Relaxed structures from a DFT study of randomly placed Al vacancies in OsAl (Pm-3m); 6.1 per 100 lattice sites, or 12% of the Al sites

They can include metastable forms, forms that only their symmetry keeps from distorting, and reference structures, such as a clean host or a free molecule. Many lattices were held, and may come from another functional. Learned potentials proposed many of the starting structures, and made any amorphous part.

A periodic cell (93 Al and 106 Os atoms), relaxed in PBEsol with the lattice free:
199
Lattice="-0.0294 -11.8074 5.9798 2.9459 -5.8711 -11.9085 14.854 2.9857 2.9834" pbc="T T T"
Os 4.362 -7.405 -10.455
Os 10.324 -4.365 -10.385
Al 2.993 -8.838 -8.952
Al 5.892 -5.916 -8.997
Al 5.912 -8.817 -8.945
Al 2.988 -5.853 -8.93
Al 8.773 -5.777 -8.882
Al 11.856 -5.821 -8.909
Os 16.362 -4.392 -7.668
Os 4.435 -10.326 -7.456
Os 7.382 -10.343 -7.476
Os 4.318 -13.444 -7.364
Os 4.479 -7.314 -7.384
Os 7.335 -7.266 -7.358
Os 10.332 -7.312 -7.434
Os 13.292 -7.319 -7.384
Os 10.345 -4.339 -7.427
Os 13.334 -4.285 -7.431
Os 4.627 -4.432 -7.231
Os 7.125 -4.384 -7.13
Al 5.921 -11.852 -6.042
Al 8.874 -11.794 -6.019
Al 14.855 -8.769 -5.972
Al 14.825 -5.828 -5.962
Al 8.969 -2.835 -5.984
Al 11.756 -2.779 -5.958
Al 3.021 -17.566 -5.91
Al 2.798 -14.828 -5.866
Al 2.933 -11.769 -5.918
Al 11.811 -11.823 -5.905
Al 2.959 -8.851 -5.925
Al 5.958 -8.911 -5.944
Al 8.856 -8.852 -5.936
Al 11.78 -8.837 -5.931
Al 2.88 -5.91 -5.936
Al 8.921 -5.835 -5.894
Al 11.815 -5.792 -5.922
Al 14.895 -3.001 -5.905
Al 2.885 -2.877 -5.949
Os 4.681 -4.401 -4.755
Os 7.191 -4.191 -4.658
Os 7.281 -16.133 -4.626
Os 4.49 -13.386 -4.591
Os 16.466 -10.32 -4.585
Os 7.411 -13.203 -4.468
Os 4.473 -10.315 -4.46
Os 13.342 -10.265 -4.485
Os 4.505 -7.309 -4.531
Os 7.31 -7.313 -4.525
Os 13.327 -7.338 -4.46
Os 16.352 -7.334 -4.491
Os 1.453 -4.372 -4.461
Os 13.325 -4.365 -4.466
Os 16.355 -4.414 -4.458
Os 13.343 -1.442 -4.483
Os 16.342 -1.429 -4.467
Os 4.451 -16.142 -4.414
Os 13.423 -13.321 -4.395
Os 7.427 -10.451 -4.355
Os 10.316 -10.365 -4.415
Os 10.358 -7.327 -4.446
Os 10.338 -4.268 -4.378
Os 10.22 -13.166 -4.265
Os 7.581 -1.605 -4.171
Os 10.149 -1.368 -4.131
Al 3.031 -5.777 -3.096
Al 8.786 -5.818 -3.075
Al 5.927 -14.683 -2.956
Al 3.068 -11.856 -3.01
Al 11.975 -11.747 -2.981
Al 14.867 -11.671 -3.029
Al 2.972 -8.873 -2.971
Al 8.868 -8.788 -3.014
Al 14.876 -8.825 -3.005
Al 14.84 -5.862 -2.969
Al 11.858 -5.839 -2.955
Al 2.954 -2.957 -2.99
Al 14.846 -2.928 -2.964
Al 8.677 -14.839 -2.913
Al 2.932 -14.731 -2.887
Al 11.814 -14.697 -2.936
Al 5.809 -11.846 -2.939
Al 5.862 -8.803 -2.923
Al 11.839 -8.829 -2.945
Al 5.911 -5.885 -2.906
Al 11.93 -2.902 -2.915
Al 5.805 -3.003 -2.841
Os 10.144 -13.072 -1.691
Os 7.635 -1.448 -1.737
Os 10.154 -1.352 -1.678
Os 7.451 -10.422 -1.629
Os 10.256 -4.342 -1.562
Os 13.515 -13.311 -1.52
Os 16.147 -13.296 -1.468
Os 10.3 -10.433 -1.519
Os 13.364 -10.293 -1.463
Os 7.419 -7.349 -1.493
Os 10.325 -7.321 -1.511
Os 13.35 -7.33 -1.47
Os 7.456 -4.346 -1.497
Os 4.42 -1.434 -1.496
Os 13.406 -1.388 -1.474
Os 4.489 -13.3 -1.355
Os 7.363 -13.24 -1.424
Os 4.393 -10.311 -1.403
Os 16.32 -10.279 -1.438
Os 16.33 -7.33 -1.442
Os 4.392 -4.489 -1.386
Os 13.379 -4.389 -1.422
Os 16.331 -4.381 -1.408
Os 1.464 -1.512 -1.448
Os 1.539 -10.462 -1.25
Os 1.728 -7.212 -1.315
Os 1.515 -4.482 -1.256
Os 4.233 -7.334 -1.25
Al 6.069 -8.933 -0.086
Al 11.767 -8.877 -0.053
Al 11.799 -2.829 -0.088
Al 6.01 0.002 -0.083
Al 11.863 -11.816 0.008
Al 8.899 -8.876 0
Al 14.835 -8.765 -0.004
Al 6.021 -5.868 0.021
Al 11.814 -5.872 -0.048
Al 3.038 -2.858 0.019
Al 5.962 -2.899 -0.006
Al 2.885 -0.021 -0.01
Al 11.926 0.08 -0.001
Al 5.981 -11.798 0.147
Al 8.757 -11.728 0.136
Al 14.837 -11.697 0.099
Al 8.861 -5.895 0.067
Al 14.916 -5.877 0.12
Al 8.868 -2.924 0.076
Al 14.868 -2.875 0.056
Al 14.83 0.031 0.147
Al 8.869 0.097 0.077
Al 3.068 -11.772 0.224
Os 1.679 -7.423 1.139
Os 4.202 -7.48 1.164
Os 1.264 -10.202 1.333
Os 1.529 -4.46 1.252
Os 13.262 -4.354 1.431
Os 4.49 -13.347 1.52
Os 1.348 -13.236 1.516
Os 13.333 -10.195 1.513
Os 4.527 -10.099 1.502
Os 7.373 -7.485 1.548
Os 10.41 -7.365 1.483
Os 13.31 -7.424 1.502
Os 4.38 -4.488 1.451
Os 10.407 -4.386 1.494
Os 4.478 -1.422 1.483
Os 7.388 -1.43 1.544
Os 10.376 -1.427 1.474
Os 13.328 -1.414 1.541
Os 10.44 1.57 1.518
Os 10.358 -10.378 1.551
Os 16.319 -10.078 1.573
Os 7.373 -4.417 1.551
Os 7.388 -10.246 1.774
Os 13.34 1.585 1.772
Al 14.726 -5.795 2.826
Al 14.831 -11.746 2.922
Al 2.849 -8.873 2.897
Al 5.814 -6.019 2.916
Al 0.124 -5.929 2.869
Al 2.917 -11.749 2.954
Al 5.735 -11.708 3.041
Al 11.957 -11.701 3.03
Al 9.014 -8.787 3.014
Al 2.925 -5.986 2.998
Al 8.915 -5.898 2.967
Al 11.88 -5.904 3.024
Al 14.686 -2.952 2.996
Al 5.857 -2.933 3.002
Al 8.907 -2.926 2.993
Al 11.767 -0.018 3.018
Al 11.861 -8.809 3.071
Al 11.861 -2.925 3.056
Os 7.446 -10.303 4.331
Os 4.455 -7.601 4.448
Os 7.374 -7.41 4.405
Os 7.401 -4.447 4.444
Os 13.402 -1.377 4.448
Os 10.325 -10.373 4.489
Os 1.493 -10.162 4.516
Os 13.504 -10.213 4.452
Os 10.378 -7.359 4.538
Os 13.563 -7.349 4.523
Os 10.371 -4.423 4.506
Os 4.309 -10.158 4.622
Os 13.401 -4.465 4.554
Al 11.897 -8.898 5.923
Al 6.029 -8.831 5.984
Al 8.835 -8.8 6.022
Al 11.887 -5.92 5.971
Al 14.925 -8.774 6.102
Os 13.31 -7.418 7.458

A periodic cell (93 Al and 106 Os atoms), relaxed in PBEsol with the lattice free:
199
Lattice="-2.9516 5.9568 -11.8713 2.9676 -11.8906 -5.9282 -14.8018 -2.971 0.0146" pbc="T T T"
Os -10.251 -7.438 -16.364
Os -7.464 -7.471 -16.288
Os -4.428 -7.435 -16.316
Os -1.367 -4.615 -16.283
Os -13.338 -7.519 -16.249
Os -4.673 -4.241 -16.227
Os -7.192 -4.196 -16.143
Al -11.657 -9.003 -15.052
Al -11.764 -6.057 -14.837
Al -5.937 -6.062 -14.77
Al -14.745 -5.98 -14.786
Al -8.912 -5.968 -14.78
Al -3.059 -5.912 -14.8
Al -14.807 -2.96 -14.758
Al -2.861 -2.961 -14.842
Al -9.04 -2.917 -14.684
Os -7.352 -1.441 -13.555
Os -13.105 -1.241 -13.564
Os -13.25 -10.177 -13.363
Os -13.239 -7.73 -13.42
Os -7.467 -7.544 -13.362
Os -1.451 -7.376 -13.388
Os -1.427 -4.507 -13.405
Os -13.19 -4.429 -13.429
Os -7.384 -4.4 -13.448
Os -4.511 -4.367 -13.436
Os -4.533 -1.55 -13.442
Os -16.297 -1.429 -13.395
Os -10.562 -1.253 -13.396
Os -10.331 -7.696 -13.27
Os -4.447 -7.482 -13.312
Os -10.458 -4.456 -13.343
Os -1.443 -1.481 -13.345
Os -7.432 1.456 -13.348
Os -4.442 1.486 -13.346
Os -10.406 -10.194 -13.193
Os -10.458 1.24 -13.16
Al -11.832 3.198 -12.112
Al 0.021 -8.907 -11.855
Al -14.711 -5.988 -11.923
Al -11.876 -6.027 -11.919
Al -8.875 -5.933 -11.933
Al -5.953 -5.941 -11.926
Al -2.986 -5.908 -11.906
Al -2.942 -2.987 -11.905
Al -14.711 -2.884 -11.929
Al -11.852 -2.91 -11.865
Al -8.918 -2.895 -11.918
Al -5.977 -2.94 -11.878
Al -5.913 -0.009 -11.865
Al -2.966 -0.019 -11.924
Al -14.743 2.994 -11.932
Al -8.91 3.023 -11.882
Al -5.922 3.028 -11.888
Al -2.999 3.004 -11.859
Al -2.95 -8.928 -11.846
Al -0.038 -5.924 -11.829
Al -8.79 -0.075 -11.837
Al -14.843 -0.045 -11.796
Al -8.741 -8.986 -11.683
Al -5.902 -9.016 -11.727
Os -13.062 1.459 -10.589
Os -10.423 -7.468 -10.462
Os -10.599 1.511 -10.534
Os -10.326 -10.47 -10.358
Os -13.236 -10.315 -10.424
Os -13.242 -7.505 -10.377
Os -7.373 -7.38 -10.352
Os -4.46 -7.392 -10.386
Os -1.461 -7.409 -10.404
Os -13.307 -4.457 -10.422
Os -10.356 -4.47 -10.436
Os -7.425 -4.46 -10.423
Os -4.443 -4.46 -10.408
Os -1.466 -4.444 -10.384
Os -7.409 -1.489 -10.363
Os -4.432 -1.493 -10.407
Os -1.435 -1.482 -10.437
Os -13.25 -1.402 -10.371
Os -10.434 -1.397 -10.395
Os -16.316 1.542 -10.386
Os -7.389 1.512 -10.407
Os -4.417 1.491 -10.385
Os -1.498 1.474 -10.378
Os -4.367 4.691 -10.344
Os -7.421 -10.65 -10.107
Os -4.376 -10.628 -10.127
Al -2.919 -8.774 -8.964
Al -5.919 -2.997 -8.965
Al -8.917 2.936 -8.953
Al -11.872 -11.875 -8.877
Al -5.896 -8.865 -8.871
Al 0.019 -8.88 -8.91
Al -8.911 -8.835 -8.921
Al -14.766 -5.951 -8.906
Al -0.018 -5.98 -8.852
Al -11.809 -5.914 -8.877
Al -8.874 -5.909 -8.872
Al -2.97 -5.908 -8.861
Al -14.765 -2.967 -8.929
Al -11.821 -2.996 -8.891
Al -8.924 -2.966 -8.945
Al -2.937 -2.964 -8.908
Al -8.889 0.037 -8.911
Al -5.922 0.009 -8.899
Al -2.972 -0.049 -8.887
Al -14.775 0.067 -8.905
Al -5.887 2.997 -8.92
Al -2.918 3.028 -8.885
Al -11.783 -8.956 -8.835
Al -5.913 -5.911 -8.82
Al -11.89 0.076 -8.779
Os -7.494 -10.604 -7.593
Os -4.239 -10.558 -7.638
Os -10.224 -13.283 -7.475
Os -10.213 -10.471 -7.43
Os -13.3 -10.411 -7.358
Os 1.48 -10.415 -7.418
Os -1.7 -10.345 -7.421
Os -4.359 -7.494 -7.351
Os -13.307 -7.443 -7.403
Os -10.333 -7.428 -7.404
Os -7.383 -7.436 -7.395
Os -13.31 -4.455 -7.388
Os -1.472 -4.45 -7.394
Os -10.308 -4.425 -7.36
Os -4.512 -4.385 -7.352
Os -7.367 -1.59 -7.388
Os -4.491 -1.566 -7.408
Os -13.345 -1.477 -7.411
Os -10.346 -1.458 -7.428
Os -1.455 -1.47 -7.39
Os -10.37 1.547 -7.415
Os -7.417 1.505 -7.411
Os -4.408 1.512 -7.428
Os -1.466 1.464 -7.422
Os -1.508 -7.467 -7.297
Os -7.34 -4.283 -7.188
Al -0.131 -11.821 -5.953
Al -5.924 -9.028 -6.04
Al -11.855 0.019 -6.005
Al -8.858 0.001 -5.972
Al -5.898 0.041 -6.036
Al -11.779 -11.898 -5.894
Al 0.049 -9.003 -5.915
Al -11.773 -8.926 -5.917
Al -8.872 -8.879 -5.873
Al -11.796 -5.993 -5.926
Al -8.88 -5.997 -5.905
Al -3.015 -5.863 -5.908
Al 0.015 -5.943 -5.871
Al 0.025 -2.964 -5.916
Al -11.836 -2.918 -5.926
Al -2.972 -2.94 -5.902
Al -14.826 -0.008 -5.931
Al -3.028 -0.03 -5.902
Al -8.906 -11.925 -5.755
Al -2.981 -11.946 -5.81
Al -5.834 -11.719 -5.789
Al -5.803 -6.13 -5.841
Al -14.721 -2.966 -5.831
Al -8.975 -2.785 -5.749
Os -7.205 -4.339 -4.67
Os -1.744 -7.681 -4.486
Os 1.534 -7.448 -4.456
Os -1.483 -4.442 -4.456
Os -7.423 -10.345 -4.378
Os -7.35 -7.479 -4.384
Os -13.266 -7.385 -4.363
Os -13.201 -4.533 -4.364
Os -10.42 -4.446 -4.429
Os -4.618 -4.301 -4.427
Os -4.747 -1.608 -4.405
Os -1.494 -1.462 -4.44
Os -4.529 1.455 -4.385
Os -1.49 1.467 -4.438
Os -10.306 -10.355 -4.327
Os -4.209 -7.747 -4.321
Os -13.19 -1.41 -4.34
Os -10.355 -7.439 -4.246
Os -10.455 -1.251 -4.176
Os -7.215 -1.295 -4.218
Al -8.709 -5.766 -3.259
Al -0.049 -6.014 -3.004
Al -2.991 -5.814 -3.024
Al -14.761 -2.98 -2.956
Al -8.853 -3.044 -2.985
Al -0.053 -2.951 -2.963
Al -3.048 -0.002 -2.968
Al -2.968 -2.948 -2.927
Al -11.776 -3.072 -2.843
Al -6.081 -3.124 -2.733
Os -10.37 -1.166 -1.669
Os -7.426 -1.154 -1.723
Os -13.258 -4.563 -1.499
Os -4.567 -1.442 -1.548
Os -1.52 -1.44 -1.472
Os -10.247 -4.75 -1.424
Al -14.679 -2.954 -0.149

A periodic cell (93 Al and 106 Os atoms), relaxed in PBEsol with the lattice free:
199
Lattice="-0.0496 -5.9009 11.8942 -8.8899 8.9019 6.0097 -11.8353 -8.9163 -2.9565" pbc="T T T"
Os -10.348 -7.475 -1.516
Al -8.776 -5.91 -0.054
Al -11.89 -8.842 -0.007
Al -11.818 -5.963 -0.032
Al -14.87 -5.857 0.119
Al -8.792 -2.983 0.131
Al -5.861 -2.869 0.206
Al -0.239 -0.019 0.161
Os -13.416 -7.466 1.45
Os -10.362 -7.401 1.493
Os -13.306 -4.475 1.519
Os -10.315 -4.5 1.507
Os -13.247 -1.518 1.49
Os -10.318 -1.523 1.538
Os -1.792 1.526 1.485
Os -16.336 -4.409 1.551
Os -7.286 -4.443 1.592
Os -1.789 -1.538 1.746
Os -4.311 1.167 1.734
Os -4.451 -4.289 1.784
Os -7.27 -1.431 1.824
Os -4.314 -1.382 1.852
Al -14.563 0.083 2.87
Al -11.9 -8.929 2.96
Al -8.889 -8.851 3.008
Al -5.868 -6.08 3.042
Al -14.862 -5.987 2.972
Al -11.862 -5.973 2.984
Al -8.842 -5.946 3.043
Al -14.765 -2.972 3.013
Al -11.807 -3.007 3.032
Al -17.895 -2.889 2.951
Al -11.843 0.033 3.022
Al -9.025 0.092 3.006
Al -8.923 2.969 2.972
Al -5.914 2.986 2.988
Al -8.858 -3.094 3.083
Os -4.602 -4.16 4.229
Os -1.777 -1.517 4.22
Os -4.317 -1.386 4.178
Os -4.479 1.17 4.23
Os -7.311 -1.4 4.257
Os -16.337 -1.252 4.317
Os -16.33 -4.428 4.442
Os -16.219 1.335 4.352
Os -7.388 1.441 4.443
Os -13.334 -10.43 4.531
Os -10.388 -10.38 4.5
Os -13.321 -7.414 4.497
Os -10.365 -7.43 4.52
Os -13.338 -4.479 4.5
Os -13.328 -1.458 4.485
Os -10.349 -1.489 4.491
Os -19.239 -1.386 4.484
Os -13.387 1.583 4.506
Os -10.402 4.528 4.475
Os -7.45 4.457 4.47
Os -7.34 -7.399 4.574
Os -10.343 -4.511 4.55
Os -7.157 -4.548 4.601
Os -10.388 1.527 4.553
Al -17.745 -2.903 5.947
Al -14.867 -2.909 5.932
Al -8.811 -2.932 5.907
Al -0.06 -2.89 5.901
Al -5.941 2.919 5.922
Al -11.922 5.928 5.933
Al -14.822 -8.871 5.991
Al -11.902 -8.934 6.022
Al -8.861 -8.919 5.982
Al -11.821 -5.98 6.036
Al -14.853 -5.928 5.968
Al -11.864 -2.963 5.968
Al -2.976 -3.007 6.027
Al -5.925 -2.778 5.952
Al -17.772 0.035 6.041
Al -14.78 0.001 6.041
Al -11.878 0.024 5.972
Al -8.869 -0.002 5.962
Al -5.958 -0.009 6.002
Al -2.947 0.013 6.025
Al -14.843 3 6.014
Al -8.909 3.012 5.989
Al -11.932 3.096 6
Al -8.929 5.984 6.031
Al -11.778 -11.812 6.109
Al -8.81 -6.035 6.083
Os -4.754 -7.258 7.174
Os -13.355 -4.455 7.447
Os -4.592 -4.475 7.366
Os -10.323 -4.443 7.437
Os -7.356 -4.412 7.405
Os -7.409 4.468 7.446
Os -13.53 -10.487 7.536
Os -16.304 -7.397 7.51
Os -13.341 -7.396 7.49
Os -16.311 -4.415 7.477
Os -19.27 -1.453 7.481
Os -16.301 -1.466 7.518
Os -13.334 -1.482 7.491
Os -10.365 -1.484 7.451
Os -7.443 -1.454 7.511
Os -4.443 -1.469 7.473
Os -16.284 1.502 7.502
Os -13.315 1.528 7.488
Os -10.382 1.514 7.466
Os -7.443 1.478 7.504
Os -4.488 1.479 7.457
Os -10.458 4.553 7.512
Os -10.339 -10.299 7.566
Os -10.344 -7.511 7.57
Os -1.321 -4.589 7.581
Os -7.236 -7.677 7.683
Os -7.318 -10.225 7.794
Al -3.023 -3.051 8.834
Al -8.972 -11.908 8.946
Al -3.11 -5.98 8.869
Al -8.89 -5.864 8.936
Al -11.847 -3.024 8.886
Al -11.85 0.02 8.94
Al -5.939 3.001 8.949
Al -8.816 5.973 8.909
Al -11.932 -11.911 8.957
Al -11.956 -8.932 8.982
Al -14.81 -8.805 9.018
Al -17.824 -5.914 8.972
Al -14.809 -5.878 9.009
Al -11.839 -5.899 8.981
Al -5.929 -5.817 9.009
Al -17.857 -2.984 8.994
Al -14.785 -2.96 8.991
Al -8.906 -2.941 8.985
Al -5.928 -2.928 8.987
Al -14.778 -0.009 9.019
Al -8.991 -0.03 9.049
Al -5.896 -0.035 9.017
Al -11.85 2.942 9.029
Al -8.953 2.983 8.971
Os -7.301 -10.111 10.183
Os -7.41 -7.645 10.169
Os -4.572 -7.506 10.327
Os -1.517 -4.483 10.308
Os -13.437 -10.452 10.419
Os -10.333 -10.333 10.395
Os -10.278 -7.497 10.366
Os -16.35 -1.501 10.435
Os -7.436 1.492 10.417
Os -7.433 4.502 10.417
Os -10.421 4.58 10.385
Os -16.342 -7.381 10.481
Os -13.34 -7.385 10.473
Os -19.393 -4.476 10.534
Os -7.422 -4.453 10.461
Os -16.348 -4.422 10.461
Os -10.384 -4.364 10.502
Os -4.407 -4.392 10.476
Os -7.404 -1.49 10.488
Os -13.293 -4.373 10.555
Os -4.315 -1.572 10.604
Os -13.123 -1.54 10.55
Os -10.481 1.463 10.56
Os -13.299 1.385 10.673
Os -10.7 -1.557 10.789
Al -3.025 -6.033 11.744
Al -8.9 3.022 11.81
Al -11.925 3.181 11.848
Al -11.861 -8.933 11.891
Al -11.78 -5.997 11.875
Al -8.866 -5.998 11.915
Al -5.939 -5.978 11.876
Al -14.983 -2.954 11.931
Al -14.817 -0.191 11.892
Al -8.863 0.045 11.942
Al -14.867 -8.853 11.969
Al -17.728 -5.866 11.961
Al -14.836 -5.888 11.962
Al -5.912 -3.066 12.036
Al -8.808 -3.024 12.004
Al -5.997 0.077 11.962
Al -17.821 -2.968 12.063
Os -10.524 -1.479 13.217
Os -10.493 -4.38 13.339
Os -13.223 -4.173 13.273
Os -10.429 1.606 13.302
Os -7.425 -1.463 13.421
Os -4.457 -1.438 13.35
Os -16.331 -7.304 13.538
Os -19.33 -4.697 13.55
Os -7.385 -4.569 13.485
Os -7.524 1.612 13.513
Os -16.312 -4.424 13.582
Os -13.701 -1.676 13.752
Al -11.976 0.11 14.66
Al -9.005 -0.022 14.779
Al -5.998 0.091 14.928
Al -11.815 -2.922 14.981
Os -13.663 -1.387 16.156
Os -10.364 1.51 16.262
Os -7.688 1.765 16.296
